Relaxed point defects in BN4S4F3 (P21/c)

Each is one defect in a periodic cell, named by the atoms that it adds and removes. Nearby atoms may have rearranged, and its site needn't be the most stable one. Unless it was free, the lattice is the bulk crystal's, which may come from another functional.

N in place of one S atom (B8F24N33S31, charge -1), loosely relaxed in r2SCAN+rVV10:
96
Lattice="5.9682 0 -10.589 6.8904 -10.1225 -0.0413 -6.8904 -10.1225 0.0413" pbc="T T T"
S 8.812 -6.759 -10.055
S 1.938 -6.775 -10.032
F 5.977 -18.459 -9.79
N 7.7 -15.827 -9.768
N 7.692 -5.674 -9.768
S 8.074 -10.8 -9.658
S 1.202 -10.807 -9.644
F 5.957 -8.31 -9.641
N -0.264 -10.518 -8.923
N 6.632 -10.512 -8.897
N 2.861 -7.238 -8.876
N 9.743 -7.215 -8.903
S 6.443 -15.64 -8.827
S 6.439 -5.489 -8.826
N 9.249 -10.685 -8.588
B -0.692 -9.049 -8.555
S 5.791 -11.889 -8.519
N 2.346 -10.684 -8.546
B 6.213 -9.054 -8.491
S 5.804 -1.766 -8.526
F 3.846 -14.211 -8.199
F 3.858 -4.127 -8.166
F 1.656 -13.511 -7.99
F 8.562 -13.531 -8.039
F 0.366 -8.437 -7.871
F 5.048 -19.253 -7.83
F 7.281 -8.459 -7.798
F 5.088 -9.167 -7.674
S 3.179 -16.959 -7.357
B 2.745 -14.12 -7.352
S 3.164 -6.862 -7.366
N 6.593 -15.782 -7.294
N 6.604 -5.612 -7.293
B 2.739 -4.035 -7.339
S 9.42 -10.57 -7.053
N 6.094 -12.287 -7.014
N -0.826 -12.205 -6.951
S 2.488 -10.527 -7.015
N 2.322 -5.495 -6.952
N 2.343 -15.583 -6.946
S 0.895 -15.871 -6.193
F 3.043 -13.388 -6.194
S 0.878 -5.821 -6.194
F 3.025 -3.313 -6.172
N 8.151 -10.777 -6.136
N 1.221 -10.673 -6.082
S 7.018 -11.842 -5.849
S 0.045 -11.69 -5.778
S 5.76 -8.421 -4.797
N -1.198 -8.323 -4.629
N 4.617 -9.476 -4.478
N -2.051 -9.357 -4.55
F 2.809 -16.938 -4.35
S 5.032 -14.527 -4.378
F 2.899 -6.809 -4.35
S 5.119 -4.373 -4.36
N -0.379 -7.878 -3.789
N 6.74 -7.983 -3.678
N 3.581 -14.77 -3.618
S -3.247 -9.756 -3.58
N 3.665 -4.636 -3.618
S 3.393 -9.648 -3.486
N -0.672 -4.563 -3.29
B 3.133 -16.225 -3.196
N -0.607 -14.632 -3.24
S 2.798 -13.375 -3.193
B 3.226 -6.081 -3.198
S 2.826 -3.253 -3.25
F 7.766 -11.138 -2.996
F 0.908 -11.197 -2.861
F 5.573 -11.82 -2.79
F -1.271 -11.902 -2.671
F 4.303 -6.72 -2.564
F -2.703 -6.715 -2.49
F 2.023 -16.075 -2.359
S 0.144 -8.397 -2.312
F 2.142 -5.946 -2.342
S 0.221 -18.506 -2.152
B 6.666 -11.217 -2.151
B -0.218 -11.219 -2.032
N -3.263 -9.622 -2.018
N 3.636 -9.545 -1.961
N 6.273 -9.749 -1.754
S -0.494 -4.713 -1.76
S -0.476 -14.727 -1.705
N -3.783 -12.987 -1.702
N 3.138 -13.005 -1.688
N -0.63 -9.764 -1.712
S -2.066 -9.425 -0.944
S 4.857 -9.438 -0.943
F 0.064 -1.819 -0.944
N -1.75 -14.516 -0.798
F 0.07 -11.91 -0.833
N -1.728 -4.479 -0.796
S 4.065 -13.498 -0.547
S -2.874 -13.428 -0.531

N in place of one F atom (B8F23N33S32, charge +2), loosely relaxed in r2SCAN+rVV10:
96
Lattice="5.9682 0 -10.589 6.8904 -10.1225 -0.0413 -6.8904 -10.1225 0.0413" pbc="T T T"
S 2.124 -6.849 -10.219
S 8.705 -6.747 -10.136
N 7.79 -15.993 -9.917
N 7.599 -5.669 -9.811
S 1.213 -10.653 -9.613
S 8.017 -10.686 -9.647
F 5.827 -8.303 -9.574
N 6.274 -18.119 -9.509
S 6.396 -16.611 -9.324
N 9.615 -7.271 -8.98
N 6.568 -10.495 -8.875
N -0.263 -10.428 -8.886
N 2.959 -7.233 -8.941
S 6.365 -5.418 -8.853
N 9.193 -10.58 -8.592
S 5.745 -11.883 -8.488
N 2.365 -10.652 -8.525
S 5.777 -1.676 -8.529
B 6.128 -9.034 -8.421
F 3.853 -14.359 -8.304
B -0.591 -8.995 -8.31
F 3.775 -4.166 -8.204
F 8.573 -13.334 -8.12
F 1.717 -13.509 -8.044
F 7.206 -8.431 -7.765
N 6.296 -16.237 -7.682
F 5.032 -9.172 -7.578
F -1.794 -9.105 -7.615
S 2.952 -6.801 -7.45
S 3.054 -17.035 -7.436
B 2.783 -14.185 -7.438
F 0.462 -8.613 -7.442
B 2.652 -3.963 -7.429
N 6.546 -5.538 -7.318
N 1.964 -5.454 -7.2
N 2.285 -15.636 -7.018
N 6.062 -12.28 -6.994
N -0.815 -12.231 -7.001
S 2.566 -10.657 -6.986
S 9.369 -10.503 -7.048
S 0.412 -5.401 -6.73
F 3.154 -13.498 -6.277
S 0.839 -15.816 -6.232
F 2.94 -3.42 -6.188
N 8.128 -10.764 -6.113
N 1.335 -10.888 -6.037
S 0.118 -11.874 -5.81
S 6.986 -11.821 -5.827
S -0.99 -8.413 -4.711
S 5.799 -8.431 -4.653
F 2.867 -6.744 -4.467
F 2.878 -16.938 -4.433
S 5.09 -14.487 -4.41
N -2.123 -9.479 -4.433
S 5.102 -4.362 -4.373
N 4.635 -9.419 -4.233
N 3.643 -14.764 -3.666
N -0.055 -7.962 -3.559
N 6.827 -7.978 -3.577
N 3.649 -4.607 -3.631
S -3.372 -9.702 -3.491
B 3.227 -16.243 -3.274
N -0.618 -14.625 -3.27
S 2.777 -13.41 -3.253
B 3.191 -6.082 -3.28
N -0.624 -4.492 -3.311
S 3.484 -9.576 -3.168
S 2.795 -3.249 -3.218
F 7.803 -11.066 -2.977
F 0.907 -11.114 -2.913
F -1.28 -11.81 -2.663
F 5.609 -11.707 -2.659
F 4.273 -6.733 -2.661
F -2.56 -6.745 -2.637
F 2.157 -16.143 -2.388
F 2.104 -5.982 -2.42
S 0.37 -18.46 -2.062
B 6.756 -11.167 -2.071
S 0.266 -8.361 -2.061
B -0.177 -11.203 -2.048
N -3.204 -9.582 -1.956
N 3.081 -13.025 -1.752
S -0.474 -4.629 -1.771
S -0.482 -14.759 -1.728
N -3.796 -13.002 -1.672
N -0.577 -9.725 -1.64
N 6.437 -9.678 -1.581
N 3.803 -9.457 -1.648
F 0.137 -11.911 -0.882
S -2.029 -9.454 -0.893
F 0.201 -1.801 -0.908
N -1.744 -14.541 -0.809
N -1.731 -4.413 -0.842
S 5.071 -9.4 -0.694
S 4.008 -13.483 -0.594
S -2.882 -13.482 -0.508

N in place of one F atom (B8F23N33S32, charge -2), loosely relaxed in r2SCAN+rVV10:
96
Lattice="5.9682 0 -10.589 6.8904 -10.1225 -0.0413 -6.8904 -10.1225 0.0413" pbc="T T T"
S 0.863 -10.976 -9.973
S 8.698 -6.686 -10.016
F 5.778 -18.377 -9.925
S 8.071 -10.889 -9.699
F 6.04 -8.371 -9.711
N 7.545 -5.656 -9.682
N 7.49 -16.039 -9.562
S 1.571 -7.295 -9.609
N -0.505 -10.466 -9.106
N 3.013 -6.994 -9.116
N 2.16 -10.631 -8.974
N 6.664 -10.555 -8.895
N 9.71 -7.111 -8.92
B -0.594 -8.958 -8.772
N 9.294 -10.729 -8.692
S 6.349 -5.495 -8.645
S 6.375 -15.74 -8.506
B 6.274 -9.082 -8.526
S 5.806 -11.897 -8.423
N 0.821 -8.374 -8.44
S 5.627 -1.586 -8.356
F 3.89 -14.077 -8.102
F 3.907 -3.877 -8.074
F 1.657 -13.515 -8.014
F 8.565 -13.481 -7.944
S 2.017 -9.518 -7.884
F 7.346 -8.469 -7.853
F 5.149 -9.156 -7.725
F -1.481 -8.817 -7.687
S 3.45 -6.705 -7.513
S 3.23 -16.863 -7.392
B 2.742 -14.018 -7.311
B 2.781 -3.962 -7.263
S 9.53 -10.589 -7.169
N 6.662 -5.62 -7.138
N 6.694 -15.77 -6.972
N 2.415 -15.511 -6.887
N 6.18 -12.257 -6.929
N -0.641 -11.947 -6.854
N 2.491 -5.445 -6.941
N 1.187 -9.959 -6.484
N 8.307 -10.748 -6.177
S 0.996 -15.854 -6.099
F 2.961 -13.276 -6.147
F 3.007 -3.246 -6.057
S 0.45 -11.245 -5.982
S 1.14 -5.795 -6.044
S 7.177 -11.81 -5.832
S 5.764 -8.477 -4.903
N 4.634 -9.561 -4.671
S -1.143 -8.427 -4.724
F 2.939 -17.08 -4.377
S 4.99 -14.596 -4.378
N -2.247 -9.522 -4.416
F 3.197 -6.906 -4.317
S 5.183 -4.384 -4.26
S 3.365 -9.773 -3.76
N 6.689 -8.072 -3.724
N 3.56 -14.89 -3.589
N -0.186 -7.973 -3.595
N 3.721 -4.687 -3.54
S -3.453 -9.756 -3.417
N -0.697 -4.585 -3.302
B 3.167 -16.355 -3.195
B 3.318 -6.15 -3.151
N -0.559 -14.645 -3.125
S 2.783 -13.527 -3.054
S 2.872 -3.324 -3.131
F 5.5 -11.832 -3.045
F 0.841 -1.152 -2.807
F -1.25 -11.811 -2.723
F 0.963 -11.157 -2.739
F -2.655 -6.832 -2.476
F 2.113 -6.076 -2.452
F 2.028 -16.292 -2.404
F 4.328 -6.714 -2.359
B 6.493 -11.306 -2.206
N 3.511 -9.65 -2.22
S 7.002 -8.482 -2.222
S 0.199 -8.369 -2.106
B -0.214 -11.201 -2.004
N -3.239 -9.613 -1.892
N 6.123 -9.832 -1.828
S -0.462 -4.761 -1.783
N -0.618 -9.733 -1.651
S -0.409 -14.783 -1.588
N -3.718 -13.063 -1.582
N 3.111 -13.293 -1.516
S 4.657 -9.525 -1.12
F -0.365 -1.949 -0.998
S -2.051 -9.43 -0.856
F -0.034 -11.915 -0.805
N -1.672 -4.703 -0.776
N -1.667 -14.566 -0.658
S 4.028 -13.874 -0.405
S -2.811 -13.498 -0.402

N in place of one F atom (B8F23N33S32, charge +1, atomic moments summing to 0.7 μB), loosely relaxed in r2SCAN+rVV10:
96
Lattice="5.9682 0 -10.589 6.8904 -10.1225 -0.0413 -6.8904 -10.1225 0.0413" pbc="T T T"
S 2.117 -6.836 -10.231
S 8.716 -6.756 -10.115
N 7.779 -15.972 -9.899
N 7.616 -5.658 -9.821
S 7.986 -10.723 -9.658
S 1.202 -10.686 -9.604
F 5.82 -8.303 -9.591
N 6.295 -18.123 -9.512
S 6.413 -16.605 -9.297
N 9.618 -7.269 -8.956
N 2.96 -7.193 -8.959
N 6.544 -10.493 -8.874
N -0.275 -10.428 -8.876
S 6.377 -5.431 -8.866
N 9.179 -10.601 -8.615
S 5.747 -11.893 -8.477
N 2.36 -10.66 -8.518
S 5.785 -1.693 -8.512
B 6.118 -9.038 -8.437
F 3.869 -14.348 -8.272
B -0.596 -9.013 -8.302
F 3.765 -4.156 -8.19
F 1.724 -13.499 -8.051
F 8.545 -13.364 -8.129
F 7.193 -8.431 -7.78
N 6.321 -16.254 -7.652
F 5.014 -9.155 -7.595
F -1.808 -9.093 -7.628
S 2.966 -6.811 -7.451
S 3.04 -17.026 -7.404
B 2.779 -14.178 -7.424
F 0.455 -8.618 -7.438
B 2.639 -3.956 -7.423
N 6.541 -5.549 -7.332
N 1.983 -5.46 -7.173
S 9.372 -10.513 -7.079
N 2.282 -15.61 -7.007
N 6.079 -12.285 -6.978
N -0.79 -12.242 -6.981
S 2.572 -10.664 -6.985
S 0.44 -5.438 -6.679
F 3.132 -13.47 -6.266
S 0.831 -15.819 -6.233
F 2.918 -3.402 -6.187
N 8.137 -10.742 -6.119
N 1.344 -10.88 -6.02
S 0.147 -11.89 -5.796
S 7.012 -11.815 -5.826
S -1.003 -8.4 -4.694
S 5.808 -8.437 -4.663
F 2.87 -6.763 -4.494
F 2.878 -16.944 -4.416
S 5.058 -14.458 -4.415
N -2.128 -9.481 -4.43
S 5.091 -4.352 -4.387
N 4.642 -9.426 -4.249
N 3.622 -14.767 -3.653
N 6.824 -7.976 -3.582
N 3.644 -4.635 -3.635
S -3.383 -9.695 -3.495
N -0.072 -7.951 -3.542
B 3.222 -16.235 -3.262
N -0.616 -14.619 -3.287
B 3.191 -6.097 -3.301
N -0.638 -4.476 -3.329
S 2.784 -13.395 -3.246
S 3.485 -9.583 -3.192
S 2.821 -3.258 -3.217
F 7.815 -11.063 -2.976
F 0.911 -11.09 -2.895
F -1.277 -11.793 -2.686
F 5.621 -11.708 -2.679
F 4.27 -6.763 -2.684
F -2.566 -6.735 -2.618
F 2.147 -16.145 -2.375
F 2.096 -6.017 -2.447
S 0.356 -18.456 -2.064
B 6.761 -11.167 -2.079
B -0.188 -11.188 -2.047
N -3.222 -9.576 -1.961
S 0.241 -8.344 -2.037
S -0.462 -14.75 -1.752
S -0.465 -4.613 -1.796
N -3.759 -13.014 -1.667
N 3.106 -13.004 -1.745
N 3.799 -9.465 -1.674
N -0.593 -9.721 -1.635
N 6.434 -9.682 -1.59
F 0.113 -11.912 -0.888
S -2.048 -9.445 -0.892
F 0.197 -1.797 -0.911
N -1.714 -14.567 -0.809
N -1.716 -4.413 -0.848
S 5.061 -9.411 -0.711
S 4.044 -13.463 -0.599
S -2.839 -13.489 -0.513

N in place of one F atom (B8F23N33S32, charge -1, atomic moments summing to 0.6 μB), loosely relaxed in r2SCAN+rVV10:
96
Lattice="5.9682 0 -10.589 6.8904 -10.1225 -0.0413 -6.8904 -10.1225 0.0413" pbc="T T T"
S 8.726 -6.702 -10.02
F 5.76 -18.4 -9.882
S 0.906 -11.01 -9.929
S 8.071 -10.869 -9.684
F 6.037 -8.368 -9.723
N 7.575 -5.66 -9.711
S 1.638 -7.208 -9.639
N 7.527 -16.037 -9.544
N -0.503 -10.518 -9.138
N 3.039 -7.019 -9.055
N 2.127 -10.681 -8.963
N 6.649 -10.552 -8.901
N 9.714 -7.12 -8.9
N 9.275 -10.698 -8.655
B -0.625 -8.998 -8.75
S 6.367 -5.492 -8.693
S 6.388 -15.756 -8.494
B 6.246 -9.081 -8.534
S 5.801 -11.903 -8.44
N 0.777 -8.452 -8.403
S 5.588 -1.612 -8.383
F 3.877 -14.075 -8.093
F 3.906 -3.84 -8.054
F 1.64 -13.508 -8.042
F 8.552 -13.477 -7.948
S 1.94 -9.448 -7.826
F 5.097 -9.161 -7.761
F 7.299 -8.467 -7.835
F -1.51 -8.923 -7.665
S 3.497 -6.65 -7.481
S 3.208 -16.86 -7.369
B 2.721 -14.014 -7.318
B 2.769 -3.928 -7.254
N 6.651 -5.603 -7.179
S 9.481 -10.555 -7.128
N 6.722 -15.791 -6.967
N 2.391 -15.5 -6.886
N 6.157 -12.264 -6.94
N -0.673 -11.918 -6.88
N 2.503 -5.423 -6.936
N 1.339 -10.101 -6.465
F 2.91 -13.254 -6.16
N 8.252 -10.735 -6.151
S 0.962 -15.835 -6.113
S 0.429 -11.303 -5.993
S 1.162 -5.81 -6.038
F 2.976 -3.218 -6.047
S 7.131 -11.813 -5.826
S 5.756 -8.485 -4.908
N 4.642 -9.582 -4.666
S -1.171 -8.396 -4.706
S 4.973 -14.59 -4.387
N -2.26 -9.505 -4.398
F 2.892 -17.073 -4.349
F 3.192 -6.911 -4.331
S 5.165 -4.389 -4.279
S 3.379 -9.794 -3.744
N 6.678 -8.064 -3.734
N 3.549 -14.881 -3.587
N -0.185 -7.959 -3.595
N 3.712 -4.696 -3.541
S -3.461 -9.754 -3.398
N -0.707 -4.585 -3.321
B 3.156 -16.346 -3.178
N -0.561 -14.66 -3.163
B 3.314 -6.163 -3.156
S 2.772 -13.509 -3.081
S 2.868 -3.336 -3.116
F 5.538 -11.858 -2.989
F 0.959 -11.142 -2.815
F 0.874 -1.126 -2.804
F -1.248 -11.812 -2.749
F -2.652 -6.825 -2.481
F 2.109 -6.096 -2.456
F 2.04 -16.272 -2.357
F 4.326 -6.731 -2.372
B 6.536 -11.296 -2.185
N 3.529 -9.667 -2.206
S 6.995 -8.461 -2.233
S 0.214 -8.369 -2.114
B -0.198 -11.207 -2.047
N -3.229 -9.622 -1.872
N 6.145 -9.825 -1.817
S -0.467 -4.751 -1.8
N -0.601 -9.74 -1.673
S -0.386 -14.806 -1.63
N 3.121 -13.222 -1.559
N -3.694 -13.077 -1.571
S 4.673 -9.532 -1.11
F -0.271 -1.927 -0.962
F 0.017 -11.927 -0.86
S -2.017 -9.441 -0.859
N -1.676 -4.644 -0.79
N -1.629 -14.59 -0.679
S 4.055 -13.764 -0.443
S -2.758 -13.513 -0.414

S in place of one B atom (B7F24N32S33, charge +1), loosely relaxed in r2SCAN+rVV10:
96
Lattice="5.9682 0 -10.589 6.8904 -10.1225 -0.0413 -6.8904 -10.1225 0.0413" pbc="T T T"
S 8.781 -6.785 -10.067
S 2.001 -6.692 -10.028
N 7.692 -15.818 -9.752
N 7.673 -5.688 -9.794
F 5.197 -18.938 -9.714
S 8.07 -10.792 -9.702
F 5.926 -8.353 -9.704
S 1.392 -10.769 -9.644
N 6.621 -10.539 -8.939
N -0.075 -10.442 -8.891
N 9.67 -7.265 -8.891
N 2.949 -7.132 -8.88
S 6.406 -5.467 -8.876
S 6.483 -15.685 -8.741
N 9.249 -10.635 -8.64
S -0.39 -8.791 -8.63
S 5.832 -11.938 -8.527
N 2.522 -10.803 -8.539
B 6.175 -9.087 -8.538
S 5.753 -1.577 -8.512
F 3.807 -14.301 -8.225
F 3.942 -3.958 -8.171
F 8.605 -13.49 -8.071
F 1.648 -13.505 -7.972
F 5.026 -9.205 -7.755
F 7.211 -8.46 -7.836
F -1.452 -8.904 -7.459
B 2.728 -14.177 -7.361
F 0.786 -8.668 -7.385
S 3.291 -6.754 -7.382
B 2.814 -3.913 -7.355
S 3.059 -17.002 -7.337
N 6.539 -5.582 -7.338
N 6.732 -15.812 -7.209
S 9.404 -10.516 -7.104
N 6.151 -12.31 -7.017
N -0.824 -12.109 -6.982
S 2.701 -10.833 -7.009
N 2.262 -15.607 -6.95
N 2.466 -5.39 -6.934
S 0.798 -15.843 -6.205
F 3.078 -13.467 -6.202
N 8.166 -10.728 -6.152
F 3.05 -3.171 -6.192
N 1.436 -10.987 -6.095
S 1.054 -5.738 -6.14
S 7.06 -11.825 -5.857
S 0.177 -11.882 -5.822
S 5.769 -8.403 -4.901
N 4.662 -9.514 -4.667
S -1.075 -8.313 -4.64
S 5.032 -14.542 -4.382
N -2.183 -9.43 -4.418
F 2.987 -6.857 -4.38
S 5.05 -4.363 -4.368
F 2.837 -16.979 -4.35
S 3.358 -9.737 -3.799
N 6.644 -7.932 -3.711
N 3.591 -14.807 -3.603
N 3.606 -4.654 -3.608
S -3.444 -9.677 -3.489
N -0.128 -7.897 -3.491
N -0.65 -14.612 -3.276
N -0.665 -4.536 -3.296
B 3.161 -16.26 -3.191
S 2.778 -13.42 -3.202
B 3.207 -6.12 -3.202
S 2.777 -3.285 -3.169
F 0.812 -11.055 -3.012
F 7.73 -11.06 -2.946
F 5.588 -11.904 -2.737
F -1.348 -11.796 -2.69
F -2.648 -6.763 -2.514
F 4.262 -6.714 -2.503
F 2.06 -6.04 -2.42
F 2.068 -16.15 -2.335
N 3.449 -9.644 -2.262
S 0.01 -18.457 -2.159
B -0.238 -11.175 -2.102
B 6.609 -11.167 -2.129
N -3.285 -9.573 -1.955
S 0.194 -8.338 -2.006
N 6.067 -9.723 -1.85
S -0.477 -4.623 -1.762
S -0.455 -14.734 -1.747
N 3.097 -13.016 -1.704
N -0.653 -9.723 -1.661
N -3.783 -13.039 -1.622
S 4.572 -9.518 -1.152
F 0.14 -11.9 -0.967
S -2.095 -9.444 -0.899
F 0.049 -1.643 -0.854
N -1.69 -14.551 -0.778
N -1.715 -4.408 -0.801
S 4.044 -13.457 -0.559
S -2.834 -13.496 -0.484

S in place of one N atom (B8F24N31S33, charge +1), loosely relaxed in r2SCAN+rVV10:
96
Lattice="5.9682 0 -10.589 6.8904 -10.1225 -0.0413 -6.8904 -10.1225 0.0413" pbc="T T T"
S 8.821 -6.767 -10.073
S 1.911 -6.734 -10.042
N 7.656 -15.801 -9.799
F 5.855 -8.402 -9.803
N 7.674 -5.713 -9.778
S 7.984 -10.852 -9.747
F 5.859 -18.481 -9.64
S 1.134 -10.847 -9.645
N 6.564 -10.546 -8.949
N 2.856 -7.183 -8.897
N 9.752 -7.233 -8.925
S 6.413 -15.615 -8.84
N -0.282 -10.534 -8.848
S 6.433 -5.516 -8.819
N 9.189 -10.69 -8.722
N 2.35 -10.696 -8.627
B 6.159 -9.076 -8.593
S 5.755 -11.911 -8.469
S 5.759 -1.783 -8.494
B -0.668 -9.065 -8.45
F 3.894 -14.248 -8.185
F 3.877 -4.062 -8.225
F 8.577 -13.475 -8.074
F 1.71 -13.521 -8.023
F 7.239 -8.428 -7.991
F 0.444 -8.444 -7.865
F 5.052 -9.128 -7.757
F -1.725 -9.146 -7.537
S 3.172 -16.978 -7.376
B 2.777 -14.144 -7.361
S 3.18 -6.804 -7.392
B 2.771 -3.963 -7.387
N 6.608 -15.712 -7.31
N 6.609 -5.642 -7.287
S 9.408 -10.537 -7.203
S 2.55 -10.577 -7.096
N 2.351 -15.601 -6.958
N -0.754 -12.351 -6.981
N 6.121 -12.262 -6.97
N 2.359 -5.424 -6.976
S 0.909 -15.887 -6.195
F 3.065 -13.419 -6.195
N 8.201 -10.709 -6.194
S 0.91 -5.681 -6.216
F 3.068 -3.234 -6.226
N 1.315 -10.816 -6.136
S 0.238 -11.949 -5.862
S 7.082 -11.786 -5.854
S 5.826 -8.442 -4.795
S -0.826 -8.19 -4.809
S -2.145 -9.81 -4.631
N 4.702 -9.522 -4.511
F 3.054 -17.017 -4.41
S 5.114 -14.493 -4.38
F 2.886 -6.875 -4.393
S 5.019 -4.385 -4.401
N 3.678 -14.821 -3.619
S 3.443 -9.733 -3.58
N 6.737 -7.967 -3.634
N 3.586 -4.69 -3.622
N 0.001 -7.908 -3.538
N -0.671 -14.621 -3.32
S -3.714 -9.572 -3.312
N -0.594 -4.472 -3.275
B 3.296 -16.284 -3.233
S 2.806 -13.468 -3.212
B 3.191 -6.158 -3.227
S 2.763 -3.323 -3.175
F 0.766 -11.05 -3.009
F 7.756 -11.086 -2.893
F -1.391 -11.816 -2.66
F 5.567 -11.805 -2.745
F 4.282 -6.766 -2.597
F -2.507 -6.777 -2.528
F 2.171 -16.237 -2.421
F 2.087 -6.084 -2.376
S 0.131 -18.456 -2.074
B -0.28 -11.187 -2.117
B 6.624 -11.175 -2.08
S 0.213 -8.335 -2.054
N 3.578 -9.588 -2.043
S -0.46 -14.756 -1.793
N -3.314 -9.521 -1.828
N 3.106 -13.065 -1.709
N -0.718 -9.671 -1.725
N 6.198 -9.711 -1.705
S -0.429 -4.574 -1.737
N -3.79 -13.077 -1.628
S 4.741 -9.434 -0.964
F 0.083 -11.823 -0.941
F 0.012 -1.757 -0.862
N -1.686 -14.581 -0.811
S -2.096 -9.424 -0.848
N -1.688 -4.413 -0.799
S 4.048 -13.49 -0.551
S -2.84 -13.545 -0.492

S in place of one N atom (B8F24N31S33, charge -1), loosely relaxed in r2SCAN+rVV10:
96
Lattice="5.9682 0 -10.589 6.8904 -10.1225 -0.0413 -6.8904 -10.1225 0.0413" pbc="T T T"
S 8.809 -6.731 -10.084
S 1.961 -6.722 -10.028
F 6.005 -18.481 -9.767
N 7.706 -15.79 -9.765
N 7.695 -5.64 -9.798
S 8.062 -10.767 -9.717
S 1.157 -10.891 -9.575
F 6.034 -8.231 -9.609
N 6.612 -10.49 -8.962
N -0.294 -10.537 -8.852
N 2.871 -7.205 -8.871
N 9.728 -7.199 -8.925
S 6.436 -5.454 -8.862
S 6.441 -15.627 -8.832
N 9.241 -10.671 -8.651
S 5.773 -11.87 -8.58
N 2.32 -10.733 -8.503
B -0.677 -9.051 -8.521
B 6.224 -9.038 -8.49
S 5.74 -1.755 -8.436
F 3.829 -14.21 -8.23
F 3.851 -4.121 -8.175
F 1.636 -13.509 -8.01
F 8.559 -13.514 -8.035
F 5.06 -19.206 -7.789
F 0.391 -8.443 -7.848
F 5.068 -9.155 -7.717
F 7.281 -8.498 -7.739
S 3.153 -16.95 -7.374
B 2.732 -14.113 -7.379
S 3.156 -6.847 -7.356
N 6.592 -15.767 -7.297
N 6.595 -5.595 -7.33
B 2.74 -4.017 -7.34
N 6.063 -12.276 -7.075
S 9.403 -10.576 -7.113
N 2.328 -15.57 -6.963
S 2.487 -10.54 -6.98
N -0.831 -12.236 -6.882
N 2.321 -5.474 -6.937
S 0.876 -15.858 -6.215
F 3.038 -13.372 -6.23
N 8.141 -10.783 -6.19
S 0.873 -5.778 -6.186
F 3.037 -3.292 -6.18
N 1.24 -10.718 -6.028
S 6.993 -11.829 -5.913
S 0.088 -11.761 -5.726
S 5.735 -8.431 -4.828
S -1.075 -8.509 -4.681
N -2.362 -9.384 -4.618
N 4.602 -9.482 -4.476
F 2.847 -16.86 -4.352
S 5.041 -14.371 -4.425
F 2.902 -6.862 -4.384
S 5.074 -4.414 -4.384
N 3.589 -14.653 -3.677
N 6.704 -7.955 -3.712
S -3.439 -10.092 -3.63
N 3.627 -4.686 -3.623
S 3.384 -9.641 -3.478
N -0.169 -8.133 -3.482
N -0.63 -14.693 -3.288
N -0.665 -4.415 -3.331
B 3.22 -16.12 -3.23
S 2.78 -13.285 -3.217
B 3.2 -6.136 -3.22
S 2.782 -3.314 -3.221
F 7.71 -11.147 -3.01
F 0.935 -11.045 -2.92
F -1.17 -11.93 -2.708
F 5.516 -11.774 -2.717
F 4.279 -6.76 -2.574
F -2.528 -6.536 -2.612
F 2.098 -6.028 -2.383
F 2.163 -16.021 -2.32
S 0.191 -18.451 -2.182
B 6.638 -11.171 -2.129
B -0.134 -11.25 -2.043
N 3.629 -9.514 -1.958
S 0.07 -8.424 -1.909
S -0.469 -14.779 -1.752
N 6.265 -9.693 -1.757
S -3.524 -9.223 -1.824
S -0.48 -4.597 -1.807
N -3.786 -13.036 -1.685
N 3.118 -12.95 -1.704
N -0.62 -9.886 -1.497
F 0.277 -12.06 -0.957
S 4.85 -9.385 -0.947
F 0.058 -1.74 -0.908
N -1.715 -14.542 -0.814
N -1.717 -4.394 -0.84
S 4.049 -13.444 -0.571
S -2.01 -9.942 -0.56
S -2.82 -13.429 -0.544
